Relaxed structures: F-43m ScNiSb(100) on Pbam PbZrO3(001)

4 cells of ScNiSb(100) on 1 of PbZrO3(001), with [010] along [100]; the film is strained by −2.7% and −3.0% in the plane and +1.9% along its normal. The learned potential PET-MAD placed the film on the substrate, for up to three pairs of terminations. DFT then relaxed up to 6 Å on each side of the interface, with the rest of the substrate held and the rest of the film rigid, and the same atoms of each slab alone.

The interface (32 Ni, 72 O, 24 Pb, 32 Sb, 32 Sc and 24 Zr atoms), relaxed in r2SCAN+rVV10:
216
Lattice="5.8805 0 0 0 11.8044 0 0 0 64" pbc="T T F"
Pb 0.816 1.592 7.768
Pb 3.758 4.315 7.768
Pb 1.85 7.668 8.11
O 4.185 7.847 8.072
O 1.24 9.854 8.071
Pb 4.792 10.034 8.105
O 4.606 2.264 8.235
O 1.671 3.641 8.234
O 0.28 0.316 9.661
O 3.228 5.578 9.667
O 0.258 6.092 9.903
O 3.192 11.617 9.899
Zr 4.489 7.271 10.038
Zr 1.544 10.436 10.037
Zr 4.364 1.495 10.172
Zr 1.427 4.406 10.171
O 2.529 8.52 10.177
O 5.467 9.186 10.176
O 2.973 2.888 10.678
O 0.034 3.013 10.676
O 4.12 7.146 12.101
O 1.182 10.557 12.1
O 4.71 1.018 12.181
Pb 1.242 1.542 12.159
Pb 4.179 4.365 12.159
O 1.774 4.884 12.182
Pb 1.685 7.46 12.169
Pb 4.629 10.252 12.171
O 0.182 2.816 13.943
O 3.122 3.086 13.943
O 2.759 8.718 13.943
O 5.699 8.989 13.943
Zr 4.36 1.469 14.208
Zr 1.42 4.433 14.208
Zr 4.46 7.371 14.208
Zr 1.52 10.335 14.208
O 2.94 0 14.389
O 0 5.902 14.389
O 0 0 14.595
O 2.94 5.902 14.595
Pb 1.189 1.45 16.253
O 4.562 1.858 16.253
O 1.622 4.045 16.253
Pb 4.129 4.452 16.253
Pb 1.752 7.352 16.253
O 4.259 7.76 16.253
O 1.319 9.947 16.253
Pb 4.692 10.354 16.253
O 0 0 17.911
O 2.94 5.902 17.911
O 2.94 0 18.118
O 0 5.902 18.118
Zr 4.36 1.469 18.299
Zr 1.42 4.433 18.299
Zr 4.46 7.371 18.299
Zr 1.52 10.335 18.299
O 0.182 2.816 18.564
O 3.122 3.086 18.564
O 2.759 8.718 18.564
O 5.699 8.989 18.564
O 4.705 1.11 20.35
Pb 1.231 1.52 20.35
Pb 4.172 4.382 20.35
O 1.764 4.792 20.35
O 4.116 7.013 20.35
Pb 1.709 7.422 20.35
Pb 4.649 10.284 20.35
O 1.176 10.694 20.35
O 0.182 2.816 22.136
O 3.122 3.086 22.136
O 2.759 8.718 22.136
O 5.699 8.989 22.136
Zr 4.36 1.469 22.401
Zr 1.42 4.433 22.401
Zr 4.46 7.371 22.401
Zr 1.52 10.335 22.401
O 2.94 0 22.581
O 0 5.902 22.581
O 0 0 22.788
O 2.94 5.902 22.788
Pb 1.189 1.45 24.446
O 4.562 1.858 24.446
O 1.622 4.045 24.446
Pb 4.129 4.452 24.446
Pb 1.752 7.352 24.446
O 4.259 7.76 24.446
O 1.319 9.947 24.446
Pb 4.692 10.354 24.446
O 0 0 26.104
O 2.94 5.902 26.104
O 2.942 0.004 26.231
O 5.855 5.88 26.439
Zr 4.349 1.468 26.487
Zr 1.439 4.407 26.501
Zr 4.433 7.396 26.494
Zr 1.539 10.344 26.486
O 3.101 3.077 26.735
O 2.811 8.761 26.73
O 0.104 2.88 26.772
O 5.75 8.958 26.763
Pb 4.341 4.461 28.416
O 4.596 1.044 28.544
Pb 4.615 10.272 28.487
Pb 1.208 1.515 28.644
O 1.791 4.774 28.565
O 4.115 7.038 28.564
Pb 1.556 7.383 28.566
O 1.306 10.714 28.554
O 5.743 3.116 30.112
O 5.709 8.973 30.129
Zr 4.373 1.364 30.596
Zr 1.61 4.439 30.603
Zr 4.434 7.222 30.608
Zr 1.595 10.341 30.581
O 2.578 2.469 30.686
O 0.515 6.305 30.736
O 2.553 8.371 30.654
O 0.503 0.431 30.801
O 3.516 5.329 30.926
O 3.469 11.268 30.883
Ni 5.577 3.262 31.965
Ni 5.588 9.169 31.975
Sc 1.438 7.422 32.341
Sc 1.397 1.508 32.386
Sc 3.96 4.888 33.102
Sc 3.962 10.805 33.081
Sb 4.222 1.853 33.526
Sb 1.103 4.616 33.523
Sb 4.229 7.76 33.518
Sb 1.112 10.514 33.524
Ni 5.603 0.279 34.877
Ni 2.683 3.259 34.897
Ni 5.598 6.181 34.885
Ni 2.688 9.158 34.89
Sb 1.214 1.754 36.376
Sb 4.14 4.72 36.4
Sb 1.213 7.658 36.375
Sb 4.144 10.623 36.395
Sc 4.151 1.765 36.48
Sc 1.202 4.711 36.48
Sc 4.151 7.668 36.48
Sc 1.206 10.612 36.481
Ni 2.678 0.286 37.974
Ni 5.618 3.237 37.974
Ni 2.678 6.189 37.974
Ni 5.618 9.14 37.974
Sc 1.208 1.762 39.519
Sb 4.148 1.762 39.519
Sb 1.208 4.713 39.519
Sc 4.148 4.713 39.519
Sc 1.208 7.664 39.519
Sb 4.148 7.664 39.519
Sb 1.208 10.615 39.519
Sc 4.148 10.615 39.519
Ni 5.618 0.286 41.065
Ni 2.678 3.237 41.065
Ni 5.618 6.189 41.065
Ni 2.678 9.14 41.065
Sb 1.208 1.762 42.611
Sc 4.148 1.762 42.611
Sc 1.208 4.713 42.611
Sb 4.148 4.713 42.611
Sb 1.208 7.664 42.611
Sc 4.148 7.664 42.611
Sc 1.208 10.615 42.611
Sb 4.148 10.615 42.611
Ni 2.678 0.286 44.156
Ni 5.618 3.237 44.156
Ni 2.678 6.189 44.156
Ni 5.618 9.14 44.156
Sc 1.208 1.762 45.702
Sb 4.148 1.762 45.702
Sb 1.208 4.713 45.702
Sc 4.148 4.713 45.702
Sc 1.208 7.664 45.702
Sb 4.148 7.664 45.702
Sb 1.208 10.615 45.702
Sc 4.148 10.615 45.702
Ni 5.618 0.286 47.248
Ni 2.678 3.237 47.248
Ni 5.618 6.189 47.248
Ni 2.678 9.14 47.248
Sb 1.208 1.762 48.793
Sc 4.148 1.762 48.793
Sc 1.208 4.713 48.793
Sb 4.148 4.713 48.793
Sb 1.208 7.664 48.793
Sc 4.148 7.664 48.793
Sc 1.208 10.615 48.793
Sb 4.148 10.615 48.793
Ni 2.678 0.286 50.339
Ni 5.618 3.237 50.339
Ni 2.678 6.189 50.339
Ni 5.618 9.14 50.339
Sb 4.151 1.764 51.85
Sb 4.151 7.667 51.85
Sc 1.21 1.764 51.88
Sb 1.208 4.712 51.85
Sc 4.151 4.715 51.881
Sc 1.21 7.666 51.88
Sb 1.208 10.614 51.85
Sc 4.151 10.617 51.881
Ni 5.622 0.289 53.378
Ni 2.682 3.24 53.379
Ni 5.622 6.191 53.378
Ni 2.682 9.142 53.379
Sc 4.151 1.762 54.889
Sc 1.216 4.718 54.892
Sc 4.151 7.664 54.889
Sc 1.216 10.62 54.892
Sb 1.164 1.814 55.015
Sb 4.2 4.668 55.014
Sb 1.164 7.716 55.015
Sb 4.2 10.57 55.014
Ni 2.679 0.289 56.237
Ni 2.679 6.192 56.237

The strained slab of F-43m ScNiSb(100) alone (32 Ni, 32 Sb and 32 Sc atoms), relaxed in r2SCAN+rVV10:
96
Lattice="5.8805 0 0 0 11.8044 0 0 0 38.4" pbc="T T F"
Ni 5.628 3.226 7.133
Ni 5.627 9.129 7.133
Sb 4.114 1.711 8.342
Sb 1.258 4.746 8.341
Sb 4.114 7.613 8.342
Sb 1.258 10.648 8.341
Sc 1.225 1.743 8.451
Sc 4.146 4.715 8.451
Sc 1.225 7.645 8.451
Sc 4.146 10.617 8.451
Ni 5.627 0.277 9.97
Ni 2.687 3.229 9.97
Ni 5.627 6.179 9.969
Ni 2.687 9.131 9.97
Sb 1.222 1.748 11.496
Sc 4.165 1.76 11.47
Sc 1.21 4.697 11.47
Sb 4.153 4.708 11.497
Sb 1.222 7.65 11.496
Sc 4.165 7.662 11.47
Sc 1.21 10.599 11.47
Sb 4.153 10.611 11.497
Ni 2.688 0.277 13.021
Ni 5.628 3.228 13.021
Ni 2.688 6.179 13.021
Ni 5.628 9.131 13.021
Sc 1.218 1.753 14.567
Sb 4.158 1.753 14.567
Sb 1.218 4.704 14.567
Sc 4.158 4.704 14.567
Sc 1.218 7.655 14.567
Sb 4.158 7.655 14.567
Sb 1.218 10.606 14.567
Sc 4.158 10.606 14.567
Ni 5.628 0.277 16.112
Ni 2.688 3.228 16.112
Ni 5.628 6.179 16.112
Ni 2.688 9.131 16.112
Sb 1.218 1.753 17.658
Sc 4.158 1.753 17.658
Sc 1.218 4.704 17.658
Sb 4.158 4.704 17.658
Sb 1.218 7.655 17.658
Sc 4.158 7.655 17.658
Sc 1.218 10.606 17.658
Sb 4.158 10.606 17.658
Ni 2.688 0.277 19.204
Ni 5.628 3.228 19.204
Ni 2.688 6.179 19.204
Ni 5.628 9.131 19.204
Sc 1.218 1.753 20.749
Sb 4.158 1.753 20.749
Sb 1.218 4.704 20.749
Sc 4.158 4.704 20.749
Sc 1.218 7.655 20.749
Sb 4.158 7.655 20.749
Sb 1.218 10.606 20.749
Sc 4.158 10.606 20.749
Ni 5.628 0.277 22.295
Ni 2.688 3.228 22.295
Ni 5.628 6.179 22.295
Ni 2.688 9.131 22.295
Sb 1.218 1.753 23.841
Sc 4.158 1.753 23.841
Sc 1.218 4.704 23.841
Sb 4.158 4.704 23.841
Sb 1.218 7.655 23.841
Sc 4.158 7.655 23.841
Sc 1.218 10.606 23.841
Sb 4.158 10.606 23.841
Ni 2.688 0.277 25.387
Ni 5.628 3.228 25.387
Ni 2.688 6.179 25.387
Ni 5.628 9.131 25.387
Sc 1.22 1.755 26.927
Sb 4.162 1.755 26.897
Sb 1.219 4.703 26.898
Sc 4.161 4.706 26.928
Sc 1.22 7.657 26.927
Sb 4.162 7.658 26.897
Sb 1.219 10.605 26.898
Sc 4.161 10.608 26.928
Ni 5.633 0.28 28.425
Ni 2.692 3.231 28.426
Ni 5.633 6.182 28.425
Ni 2.692 9.133 28.426
Sc 4.162 1.753 29.936
Sc 1.226 4.708 29.939
Sc 4.162 7.655 29.936
Sc 1.226 10.611 29.939
Sb 1.174 1.805 30.062
Sb 4.211 4.659 30.061
Sb 1.174 7.707 30.062
Sb 4.211 10.561 30.061
Ni 2.689 0.281 31.285
Ni 2.689 6.183 31.285

The interface (32 Ni, 72 O, 24 Pb, 32 Sb, 32 Sc and 24 Zr atoms), relaxed in r2SCAN+rVV10:
216
Lattice="5.8805 0 0 0 11.8044 0 0 0 61.44" pbc="T T F"
Pb 1.123 1.361 6.564
Pb 4.069 4.543 6.572
Pb 1.805 7.257 6.58
Pb 4.75 10.448 6.579
O 4.814 0.945 6.703
O 1.878 4.953 6.704
O 3.997 6.843 6.705
O 1.06 10.867 6.705
O 0.334 2.697 8.385
O 3.272 3.201 8.383
O 2.614 8.608 8.385
O 5.556 9.095 8.379
Zr 4.384 1.483 8.67
Zr 1.443 4.419 8.67
O 5.875 5.896 8.738
Zr 4.435 7.383 8.669
Zr 1.496 10.324 8.67
O 2.944 11.802 8.741
O 2.935 5.903 9.208
O 5.878 11.8 9.209
Pb 1.174 1.439 10.745
O 4.551 1.85 10.732
O 1.608 4.05 10.733
Pb 4.113 4.468 10.745
Pb 1.763 7.347 10.747
O 4.275 7.749 10.732
O 1.337 9.956 10.733
Pb 4.701 10.369 10.747
O 0 0 12.396
O 2.94 5.902 12.396
O 2.94 0 12.604
O 0 5.902 12.604
Zr 4.36 1.469 12.784
Zr 1.42 4.433 12.784
Zr 4.46 7.371 12.784
Zr 1.52 10.335 12.784
O 0.182 2.816 13.049
O 3.122 3.086 13.049
O 2.759 8.718 13.049
O 5.699 8.989 13.049
O 4.705 1.11 14.835
Pb 1.231 1.52 14.835
Pb 4.172 4.382 14.835
O 1.764 4.792 14.835
O 4.116 7.013 14.835
Pb 1.709 7.422 14.835
Pb 4.649 10.284 14.835
O 1.176 10.694 14.835
O 0.182 2.816 16.621
O 3.122 3.086 16.621
O 2.759 8.718 16.621
O 5.699 8.989 16.621
Zr 4.36 1.469 16.886
Zr 1.42 4.433 16.886
Zr 4.46 7.371 16.886
Zr 1.52 10.335 16.886
O 2.94 0 17.067
O 0 5.902 17.067
O 0 0 17.274
O 2.94 5.902 17.274
Pb 1.189 1.45 18.932
O 4.562 1.858 18.932
O 1.622 4.045 18.932
Pb 4.129 4.452 18.932
Pb 1.752 7.352 18.932
O 4.259 7.76 18.932
O 1.319 9.947 18.932
Pb 4.692 10.354 18.932
O 0 0 20.59
O 2.94 5.902 20.59
O 2.94 0 20.797
O 0 5.902 20.797
Zr 4.36 1.469 20.977
Zr 1.42 4.433 20.977
Zr 4.46 7.371 20.977
Zr 1.52 10.335 20.977
O 0.182 2.816 21.242
O 3.122 3.086 21.242
O 2.759 8.718 21.242
O 5.699 8.989 21.242
O 4.705 1.11 23.028
Pb 1.231 1.52 23.028
Pb 4.172 4.382 23.028
O 1.764 4.792 23.028
O 4.116 7.013 23.028
Pb 1.709 7.422 23.028
Pb 4.649 10.284 23.028
O 1.176 10.694 23.028
O 3.136 3.086 24.81
O 2.738 8.738 24.848
O 2.889 0.049 25.023
O 0.183 2.821 25.033
O 5.713 8.961 24.977
Zr 4.383 1.401 25.082
Zr 1.477 4.46 25.079
Zr 4.431 7.32 25.069
Zr 1.476 10.389 25.098
O 0.006 5.905 25.264
O 2.893 5.957 25.313
O 5.863 0.008 25.474
Pb 1.657 7.447 26.953
Pb 1.45 1.553 27.071
O 4.02 1.686 27.16
O 1.821 4.229 27.16
Pb 4.285 4.162 27.17
O 4.049 7.634 27.154
Pb 4.434 10.112 27.245
O 1.81 10.245 27.17
O 0.151 2.754 28.78
O 0.16 8.695 28.795
Zr 4.309 1.442 29.22
Zr 1.456 4.531 29.182
Zr 4.358 7.341 29.208
Zr 1.49 10.42 29.197
O 5.414 5.524 29.289
O 5.402 11.436 29.275
O 3.364 3.466 29.391
O 2.446 6.404 29.395
O 3.368 9.369 29.412
O 2.405 0.524 29.462
Ni 0.304 2.661 30.623
Ni 0.307 8.57 30.634
Sc 4.422 4.378 30.964
Sc 4.429 10.276 30.991
Sc 1.921 1.038 31.692
Sc 1.924 6.948 31.684
Sb 1.645 4.09 32.144
Sb 4.768 1.296 32.154
Sb 4.769 7.197 32.151
Sb 1.649 9.991 32.161
Ni 3.202 2.687 33.504
Ni 0.299 5.664 33.521
Ni 3.208 8.584 33.507
Ni 0.294 11.565 33.527
Sb 1.749 1.225 35.023
Sb 4.678 4.184 35.002
Sb 1.751 7.126 35.023
Sb 4.677 10.085 35.004
Sc 4.685 1.232 35.107
Sc 1.742 4.177 35.105
Sc 4.688 7.131 35.108
Sc 1.742 10.079 35.11
Ni 0.273 2.704 36.601
Ni 3.213 5.655 36.601
Ni 0.273 8.607 36.601
Ni 3.213 11.558 36.601
Sc 1.743 1.229 38.147
Sb 4.683 1.229 38.147
Sb 1.743 4.18 38.147
Sc 4.683 4.18 38.147
Sc 1.743 7.131 38.147
Sb 4.683 7.131 38.147
Sb 1.743 10.082 38.147
Sc 4.683 10.082 38.147
Ni 3.213 2.704 39.693
Ni 0.273 5.655 39.693
Ni 3.213 8.607 39.693
Ni 0.273 11.558 39.693
Sb 1.743 1.229 41.238
Sc 4.683 1.229 41.238
Sc 1.743 4.18 41.238
Sb 4.683 4.18 41.238
Sb 1.743 7.131 41.238
Sc 4.683 7.131 41.238
Sc 1.743 10.082 41.238
Sb 4.683 10.082 41.238
Ni 0.273 2.704 42.784
Ni 3.213 5.655 42.784
Ni 0.273 8.607 42.784
Ni 3.213 11.558 42.784
Sc 1.743 1.229 44.33
Sb 4.683 1.229 44.33
Sb 1.743 4.18 44.33
Sc 4.683 4.18 44.33
Sc 1.743 7.131 44.33
Sb 4.683 7.131 44.33
Sb 1.743 10.082 44.33
Sc 4.683 10.082 44.33
Ni 3.213 2.704 45.875
Ni 0.273 5.655 45.875
Ni 3.213 8.607 45.875
Ni 0.273 11.558 45.875
Sb 1.743 1.229 47.421
Sc 4.683 1.229 47.421
Sc 1.743 4.18 47.421
Sb 4.683 4.18 47.421
Sb 1.743 7.131 47.421
Sc 4.683 7.131 47.421
Sc 1.743 10.082 47.421
Sb 4.683 10.082 47.421
Ni 0.273 2.704 48.967
Ni 3.213 5.655 48.967
Ni 0.273 8.607 48.967
Ni 3.213 11.558 48.967
Sc 1.745 1.231 50.508
Sb 4.686 1.231 50.477
Sb 1.744 4.179 50.478
Sc 4.686 4.182 50.508
Sc 1.745 7.133 50.508
Sb 4.686 7.133 50.477
Sb 1.744 10.081 50.478
Sc 4.686 10.084 50.508
Ni 3.217 2.707 52.006
Ni 0.277 5.658 52.006
Ni 3.217 8.609 52.006
Ni 0.277 11.56 52.006
Sc 4.686 1.229 53.517
Sc 1.751 4.184 53.52
Sc 4.686 7.131 53.517
Sc 1.751 10.087 53.52
Sb 1.699 1.281 53.642
Sb 4.735 4.135 53.641
Sb 1.699 7.183 53.642
Sb 4.735 10.037 53.641
Ni 3.214 5.659 54.865
Ni 3.214 11.561 54.865

The interface (32 Ni, 72 O, 24 Pb, 32 Sb, 32 Sc and 24 Zr atoms), relaxed in r2SCAN+rVV10:
216
Lattice="5.8805 0 0 0 11.8044 0 0 0 64" pbc="T T F"
O 0.055 2.835 7.579
O 2.994 3.064 7.58
O 2.888 8.742 7.577
O 5.832 8.959 7.567
O 2.938 0.002 7.853
Zr 4.312 1.585 7.88
Zr 1.372 4.317 7.882
O 5.872 5.895 7.859
Zr 4.505 7.492 7.88
Zr 1.564 10.216 7.883
O 2.937 5.903 8.163
O 0.001 11.802 8.163
Pb 1.255 1.322 9.679
Pb 4.201 4.589 9.675
Pb 1.68 7.224 9.687
Pb 4.617 10.495 9.694
O 4.401 1.775 9.82
O 1.453 4.12 9.821
O 4.426 7.681 9.821
O 1.484 10.019 9.822
O 0.002 0 11.418
O 2.937 5.905 11.415
O 5.878 5.901 11.756
O 2.945 11.802 11.754
Zr 4.368 1.481 11.897
Zr 1.427 4.426 11.896
Zr 4.452 7.381 11.896
Zr 1.513 10.328 11.896
O 0.182 2.816 12.153
O 3.122 3.086 12.153
O 2.759 8.718 12.153
O 5.699 8.989 12.153
O 4.705 1.11 13.939
Pb 1.231 1.52 13.939
Pb 4.172 4.382 13.939
O 1.764 4.792 13.939
O 4.116 7.013 13.939
Pb 1.709 7.422 13.939
Pb 4.649 10.284 13.939
O 1.176 10.694 13.939
O 0.182 2.816 15.725
O 3.122 3.086 15.725
O 2.759 8.718 15.725
O 5.699 8.989 15.725
Zr 4.36 1.469 15.991
Zr 1.42 4.433 15.991
Zr 4.46 7.371 15.991
Zr 1.52 10.335 15.991
O 2.94 0 16.171
O 0 5.902 16.171
O 0 0 16.378
O 2.94 5.902 16.378
Pb 1.189 1.45 18.036
O 4.562 1.858 18.036
O 1.622 4.045 18.036
Pb 4.129 4.452 18.036
Pb 1.752 7.352 18.036
O 4.259 7.76 18.036
O 1.319 9.947 18.036
Pb 4.692 10.354 18.036
O 0 0 19.694
O 2.94 5.902 19.694
O 2.94 0 19.901
O 0 5.902 19.901
Zr 4.36 1.469 20.081
Zr 1.42 4.433 20.081
Zr 4.46 7.371 20.081
Zr 1.52 10.335 20.081
O 0.182 2.816 20.346
O 3.122 3.086 20.346
O 2.759 8.718 20.346
O 5.699 8.989 20.346
O 4.705 1.11 22.132
Pb 1.231 1.52 22.132
Pb 4.172 4.382 22.132
O 1.764 4.792 22.132
O 4.116 7.013 22.132
Pb 1.709 7.422 22.132
Pb 4.649 10.284 22.132
O 1.176 10.694 22.132
O 0.182 2.816 23.918
O 3.122 3.086 23.918
O 2.759 8.718 23.918
O 5.699 8.989 23.918
Zr 4.36 1.469 24.183
Zr 1.42 4.433 24.183
Zr 4.46 7.371 24.183
Zr 1.52 10.335 24.183
O 2.94 0 24.364
O 0 5.902 24.364
O 0 0 24.571
O 2.94 5.902 24.571
Pb 1.189 1.427 26.239
O 4.526 1.847 26.233
O 1.638 4.053 26.23
Pb 4.101 4.441 26.226
Pb 1.747 7.335 26.221
O 4.284 7.771 26.22
O 1.304 9.962 26.239
Pb 4.71 10.369 26.207
O 5.848 -0.001 27.805
O 2.953 5.916 27.808
O 2.876 0.048 28.201
O 0.025 5.93 28.164
Zr 4.444 7.379 28.243
Zr 4.374 1.476 28.276
Zr 1.421 4.413 28.292
Zr 1.496 10.319 28.31
O 3.206 3.16 28.545
O 0.251 2.755 28.552
O 2.691 8.661 28.556
O 5.625 9.039 28.562
O 1.871 4.961 30.239
O 4.757 0.988 30.286
Pb 1.236 1.337 30.341
O 4.108 6.936 30.286
O 1.015 10.839 30.273
Pb 4.073 4.485 30.363
Pb 1.73 7.255 30.354
Pb 4.701 10.303 30.357
Ni 4.62 1.39 32.085
Ni 4.496 7.369 32.054
Sb 0.102 8.795 33.545
Sb 0.118 2.907 33.584
Sc 3.034 2.919 33.627
Sc 0.125 5.821 33.596
Sb 3.039 5.84 33.611
Sc 3.022 8.829 33.597
Sc 0.157 11.722 33.59
Sb 3.057 11.76 33.578
Ni 4.525 10.271 35.146
Ni 1.58 1.427 35.162
Ni 4.525 4.372 35.169
Ni 1.563 7.335 35.154
Sc 0.102 2.895 36.68
Sb 3.043 2.906 36.694
Sb 0.109 5.848 36.688
Sc 3.049 5.859 36.68
Sc 0.099 8.798 36.671
Sb 3.04 8.809 36.681
Sb 0.113 11.748 36.682
Sc 3.055 11.758 36.673
Ni 4.516 1.426 38.218
Ni 1.576 4.377 38.218
Ni 4.516 7.328 38.218
Ni 1.576 10.279 38.218
Sb 0.106 2.901 39.764
Sc 3.046 2.901 39.764
Sc 0.106 5.852 39.764
Sb 3.046 5.852 39.764
Sb 0.106 8.803 39.764
Sc 3.046 8.803 39.764
Sc 0.106 11.755 39.764
Sb 3.046 11.755 39.764
Ni 1.576 1.426 41.309
Ni 4.516 4.377 41.309
Ni 1.576 7.328 41.309
Ni 4.516 10.279 41.309
Sc 0.106 2.901 42.855
Sb 3.046 2.901 42.855
Sb 0.106 5.852 42.855
Sc 3.046 5.852 42.855
Sc 0.106 8.803 42.855
Sb 3.046 8.803 42.855
Sb 0.106 11.755 42.855
Sc 3.046 11.755 42.855
Ni 4.516 1.426 44.401
Ni 1.576 4.377 44.401
Ni 4.516 7.328 44.401
Ni 1.576 10.279 44.401
Sb 0.106 2.901 45.946
Sc 3.046 2.901 45.946
Sc 0.106 5.852 45.946
Sb 3.046 5.852 45.946
Sb 0.106 8.803 45.946
Sc 3.046 8.803 45.946
Sc 0.106 11.755 45.946
Sb 3.046 11.755 45.946
Ni 1.576 1.426 47.492
Ni 4.516 4.377 47.492
Ni 1.576 7.328 47.492
Ni 4.516 10.279 47.492
Sc 0.106 2.901 49.038
Sb 3.046 2.901 49.038
Sb 0.106 5.852 49.038
Sc 3.046 5.852 49.038
Sc 0.106 8.803 49.038
Sb 3.046 8.803 49.038
Sb 0.106 11.755 49.038
Sc 3.046 11.755 49.038
Ni 4.516 1.426 50.583
Ni 1.576 4.377 50.583
Ni 4.516 7.328 50.583
Ni 1.576 10.279 50.583
Sb 0.107 2.9 52.095
Sc 3.049 2.904 52.125
Sc 0.108 5.855 52.124
Sb 3.049 5.855 52.094
Sb 0.107 8.802 52.095
Sc 3.049 8.806 52.125
Sc 0.108 11.757 52.124
Sb 3.049 11.757 52.094
Ni 1.58 1.428 53.623
Ni 4.521 4.379 53.622
Ni 1.58 7.33 53.623
Ni 4.521 10.281 53.622
Sc 0.114 2.906 55.136
Sc 3.049 5.853 55.133
Sc 0.114 8.808 55.136
Sc 3.049 11.755 55.133
Sb 0.062 0.002 55.259
Sb 3.098 2.856 55.258
Sb 0.062 5.904 55.259
Sb 3.098 8.758 55.258
Ni 1.577 4.38 56.482
Ni 1.577 10.282 56.482
